Relaxed crystal structures

Si2H5O(OH) (P1), relaxed in r2SCAN+D4:
{"group": "P1", "cell": {"a": 6.723, "b": 4.651, "c": 5.199, "alpha": 59.23, "beta": 84.32, "gamma": 58.28}, "sites": [["O", "1a", 0, 0, 0], ["O", "1a", 0.2407, 0.3492, 0.9172], ["Si", "1a", 0.0548, 0.3344, 0.7497], ["Si", "1a", 0.5235, 0.2243, 0.9322], ["H", "1a", 0.0846, 0.7485, 1.0085], ["H", "1a", 0.1633, 0.2278, 0.5242], ["H", "1a", 0.8257, 0.7303, 0.6132], ["H", "1a", 0.6843, 0.7808, 0.1212], ["H", "1a", 0.5552, 0.3913, 0.613], ["H", "1a", 0.5433, 0.4157, 0.0747]]}

Si2H4O(OH)Cl (P1), relaxed in r2SCAN+D4:
{"group": "P1", "cell": {"a": 6.663, "b": 4.73, "c": 5.768, "alpha": 67.66, "beta": 89.59, "gamma": 60.48}, "sites": [["O", "1a", 0, 0, 0], ["O", "1a", 0.2347, 0.3464, 0.9267], ["Si", "1a", 0.0423, 0.3038, 0.7966], ["Si", "1a", 0.5209, 0.2118, 0.9549], ["H", "1a", 0.086, 0.7581, 1.0108], ["Cl", "1a", 0.1617, 0.162, 0.505], ["H", "1a", 0.8165, 0.6506, 0.693], ["H", "1a", 0.6613, 0.8238, 0.131], ["H", "1a", 0.5689, 0.2863, 0.695], ["H", "1a", 0.5468, 0.4314, 0.064]]}

Si2H4O(OH)Cl (P1), relaxed in r2SCAN+D4:
{"group": "P1", "cell": {"a": 7.062, "b": 4.791, "c": 5.289, "alpha": 58.31, "beta": 66.19, "gamma": 71.7}, "sites": [["O", "1a", 0, 0, 0], ["O", "1a", 0.2143, 0.48, 0.8254], ["Si", "1a", 0.0607, 0.3675, 0.7357], ["Si", "1a", 0.446, 0.366, 0.8744], ["H", "1a", 0.0632, 0.8175, -0.0502], ["H", "1a", 0.1739, 0.3713, 0.4302], ["H", "1a", 0.8729, 0.6116, 0.7358], ["H", "1a", 0.4574, 1.0397, 0.146], ["Cl", "1a", 0.6617, 0.3207, 0.4916], ["H", "1a", 0.4926, 0.6314, -0.1063]]}

Si2H4O(OH)F (P1), relaxed in r2SCAN+D4:
{"group": "P1", "cell": {"a": 6.79, "b": 4.649, "c": 4.518, "alpha": 83.48, "beta": 79.86, "gamma": 57.88}, "sites": [["O", "1a", 0, 0, 0], ["O", "1a", 0.2608, 0.2767, 1.0267], ["Si", "1a", 0.1614, 0.1441, 0.8038], ["Si", "1a", 0.7257, 0.1064, 1.0051], ["H", "1a", 0.1738, 0.52, 0.0566], ["H", "1a", 0.3648, -0.145, 0.6381], ["H", "1a", 1.0098, 0.4295, 0.61], ["H", "1a", 0.7092, 0.8219, 0.1552], ["F", "1a", 0.6954, 0.1273, 0.6578], ["H", "1a", 0.5651, 0.4454, 0.13]]}

Si3H8O(OH)2 (P1), relaxed in r2SCAN+D4:
{"group": "P1", "cell": {"a": 8.04, "b": 5.883, "c": 4.588, "alpha": 62.17, "beta": 89.5, "gamma": 97.36}, "sites": [["O", "1a", 0, 0, 0], ["O", "1a", 0.1513, 0.848, 0.6052], ["O", "1a", 0.4803, 0.7916, 0.7076], ["Si", "1a", 0.0505, 0.3228, 0.8505], ["Si", "1a", 0.3482, 0.9504, 0.4515], ["Si", "1a", 0.6639, 0.8543, 0.8328], ["H", "1a", 0.0238, 0.9043, 0.2308], ["H", "1a", 0.1023, 0.8975, 0.7613], ["H", "1a", 0.3922, 0.2314, 0.3476], ["H", "1a", 0.35, 0.898, 0.167], ["H", "1a", 0.2217, 0.3934, 0.6844], ["H", "1a", 0.0439, 0.3767, 0.1339], ["H", "1a", 0.9251, 0.4417, 0.6135], ["H", "1a", 0.6588, 0.0713, -0.0894], ["H", "1a", 0.7942, -0.0699, 0.5609], ["H", "1a", 0.6929, 0.6152, 1.1292]]}

Si2H5O(OH) (Cc), relaxed in r2SCAN+D4:
{"group": "Cc", "cell": {"a": 12.716, "b": 7.754, "c": 4.609, "beta": 86.35}, "sites": [["O", "4a", 0, 0.0909, 0], ["O", "4a", 0.1984, 0.1806, 0.097], ["Si", "4a", 0.0893, 0.2441, 0.9671], ["Si", "4a", 0.3026, 0.2487, 0.2557], ["H", "4a", -0.0093, 0.0327, 0.1898], ["H", "4a", 0.1042, 0.2738, 0.6508], ["H", "4a", 0.0515, 0.4017, 0.122], ["H", "4a", 0.2814, 0.4241, 0.3727], ["H", "4a", 0.3927, 0.2526, 0.0361], ["H", "4a", 0.3251, 0.129, 0.4935]]}

Si3H7O2(OH) (P1), relaxed in r2SCAN+D4:
{"group": "P1", "cell": {"a": 10.155, "b": 4.564, "c": 4.979, "alpha": 63.62, "beta": 91.11, "gamma": 59.15}, "sites": [["O", "1a", 0, 0, 0], ["O", "1a", 0.184, 0.2657, 0.0094], ["O", "1a", 0.4884, -0.1246, 0.0128], ["Si", "1a", 0.0584, 0.2758, 0.7863], ["Si", "1a", 0.3734, 0.0251, 0.2093], ["Si", "1a", 0.6652, 0.5531, 0.0094], ["H", "1a", 0.0545, 0.7363, 0.0277], ["H", "1a", 0.1395, 0.13, 0.5852], ["H", "1a", 0.9157, 0.6963, 0.607], ["H", "1a", 0.4176, 0.6781, 0.5222], ["H", "1a", 0.3814, 0.3232, 0.2409], ["H", "1a", 0.6805, 0.1782, 0.1039], ["H", "1a", 0.6677, 0.7424, 0.681], ["H", "1a", 0.7951, 0.4752, 1.2302]]}

Si3H7O2(OH) (P1), relaxed in r2SCAN+D4:
{"group": "P1", "cell": {"a": 6.674, "b": 4.763, "c": 6.894, "alpha": 80.39, "beta": 65.64, "gamma": 60.02}, "sites": [["O", "1a", 0, 0, 0], ["O", "1a", 0.2572, 0.3257, 0.9218], ["O", "1a", 0.7476, 0.0865, 0.705], ["Si", "1a", 0.1465, 0.1748, 0.8179], ["Si", "1a", 0.5288, 0.2028, 0.9404], ["Si", "1a", 0.8375, 0.064, 0.4442], ["H", "1a", 0.0754, 0.7656, -0.0179], ["H", "1a", 0.358, 0.9332, 0.6433], ["H", "1a", 0.9666, 0.4543, 0.7437], ["H", "1a", 0.5721, 0.932, 0.0847], ["H", "1a", 0.4997, 0.4927, 0.0234], ["H", "1a", 0.8796, 0.7477, 0.3865], ["H", "1a", 0.6371, 0.3379, 0.3844], ["H", "1a", 1.0731, 0.0827, 0.3531]]}

Si2H5O(OH) (P21), relaxed in r2SCAN+rVV10:
{"group": "P2_1", "cell": {"a": 6.777, "b": 4.678, "c": 7.023, "beta": 94.27}, "sites": [["O", "2a", 0.0385, 0, 0.0918], ["O", "2a", 0.3951, 0.9119, 0.2787], ["Si", "2a", 0.178, 0.0527, 0.2918], ["Si", "2a", 0.6188, 0.9445, 0.2077], ["H", "2a", 0.0093, 0.1742, 0.0156], ["H", "2a", 0.1942, 0.3652, 0.3246], ["H", "2a", 0.0827, 0.9022, 0.4447], ["H", "2a", 0.612, 0.9223, 0.9961], ["H", "2a", 0.7019, 0.225, 0.269], ["H", "2a", 0.739, 0.7078, 0.294]]}

Si2H4O(OH)Cl (P21), relaxed in r2SCAN+rVV10:
{"group": "P2_1", "cell": {"a": 6.947, "b": 4.707, "c": 8.739, "beta": 112.02}, "sites": [["O", "2a", 0.0686, 0, 0.0837], ["O", "2a", 0.4778, 0.9364, 0.227], ["Si", "2a", 0.2783, 0.0821, 0.2444], ["Si", "2a", 0.6796, 0.9472, 0.1727], ["H", "2a", 0.0064, 0.1662, 0.0142], ["H", "2a", 0.2944, 0.3923, 0.2615], ["Cl", "2a", 0.2471, 0.9149, 0.4498], ["H", "2a", 0.605, -0.0456, -0.0107], ["H", "2a", 0.8004, 0.2073, 0.2404], ["H", "2a", 0.8032, 0.6878, 0.2341]]}

Si2H3O(OH)Cl2 (P1), relaxed in r2SCAN+rVV10:
{"group": "P1", "cell": {"a": 6.893, "b": 4.937, "c": 4.912, "alpha": 90.3, "beta": 91.37, "gamma": 65.62}, "sites": [["O", "1a", 0, 0, 0], ["O", "1a", 0.297, 0.2191, 0.9679], ["Si", "1a", 0.1362, 0.1153, 0.8054], ["Si", "1a", 0.5566, 0.1448, 0.9764], ["H", "1a", 0.0711, 0.891, 0.1627], ["Cl", "1a", 0.3134, 0.7801, 0.5436], ["Cl", "1a", 0.9204, 0.4458, 0.5743], ["H", "1a", 0.6296, 0.105, 0.6929], ["H", "1a", 0.5731, 0.4053, 0.1059], ["H", "1a", 0.6644, 0.8712, 0.1407]]}

Si2H4O(OH)Cl (P1), relaxed in r2SCAN+rVV10:
{"group": "P1", "cell": {"a": 6.89, "b": 4.615, "c": 5.413, "alpha": 108.76, "beta": 107.04, "gamma": 61.3}, "sites": [["O", "1a", 0, 0, 0], ["O", "1a", 0.2972, 0.1795, 0.9408], ["Si", "1a", 0.0945, 0.074, 0.7968], ["Si", "1a", 0.5595, 0.1121, 0.9582], ["H", "1a", 0.0995, 0.8537, 0.1216], ["Cl", "1a", 0.2127, 0.6409, 0.5038], ["H", "1a", 0.9025, 0.3322, 0.6662], ["H", "1a", 0.618, -0.0507, 0.6898], ["H", "1a", 0.5591, 0.4508, 0.0539], ["H", "1a", 0.7022, 0.8935, 0.1503]]}

Si4H11O2(OH) (P1), relaxed in r2SCAN+rVV10:
{"group": "P1", "cell": {"a": 6.801, "b": 4.784, "c": 6.974, "alpha": 91.96, "beta": 83.54, "gamma": 82.54}, "sites": [["O", "1a", 0.024, 0, 0.085], ["O", "1a", 0.3053, 1.0917, 0.3185], ["O", "1a", 0.0783, 0.371, 0.7741], ["Si", "1a", 0.0695, 0.1397, 0.2908], ["Si", "1a", 0.543, 1.0524, 0.2388], ["Si", "1a", 0.3141, 0.4276, 0.7365], ["Si", "1a", 0.8536, 0.5572, 0.7947], ["H", "1a", 0.0445, 0.1098, 0.9717], ["H", "1a", 0.0029, 0.4487, 0.3041], ["H", "1a", -0.0371, 0.9911, 0.4428], ["H", "1a", 0.5671, 1.0333, 0.0246], ["H", "1a", 0.6299, 0.3012, 0.3071], ["H", "1a", 0.6421, 0.7936, 0.316], ["H", "1a", 0.3398, 0.619, 0.5756], ["H", "1a", 0.4363, 1.149, 0.6925], ["H", "1a", 0.3701, 0.5574, 0.9158], ["H", "1a", 0.759, 0.5281, 0.9926], ["H", "1a", 0.7364, 0.4348, 0.6532], ["H", "1a", -0.1323, 0.8549, 0.7517]]}

H2SiO (P-1), relaxed in r2SCAN+D4:
{"group": "P-1", "cell": {"a": 6.822, "b": 6.88, "c": 4.452, "alpha": 69.8, "beta": 89.89, "gamma": 92.57}, "sites": [["Si", "2i", 0.2593, 0.825, 1.106], ["Si", "2i", 0.1437, 0.2486, 1.153], ["O", "2i", 0.1833, 0.0037, 0.2342], ["O", "2i", 0.9271, 0.2942, -0.0044], ["H", "2i", 0.3601, 0.671, 0.3686], ["H", "2i", 0.3905, 0.9203, 0.8231], ["H", "2i", 0.2956, 0.3759, -0.0759], ["H", "2i", 0.1488, 0.2893, 0.4565]]}
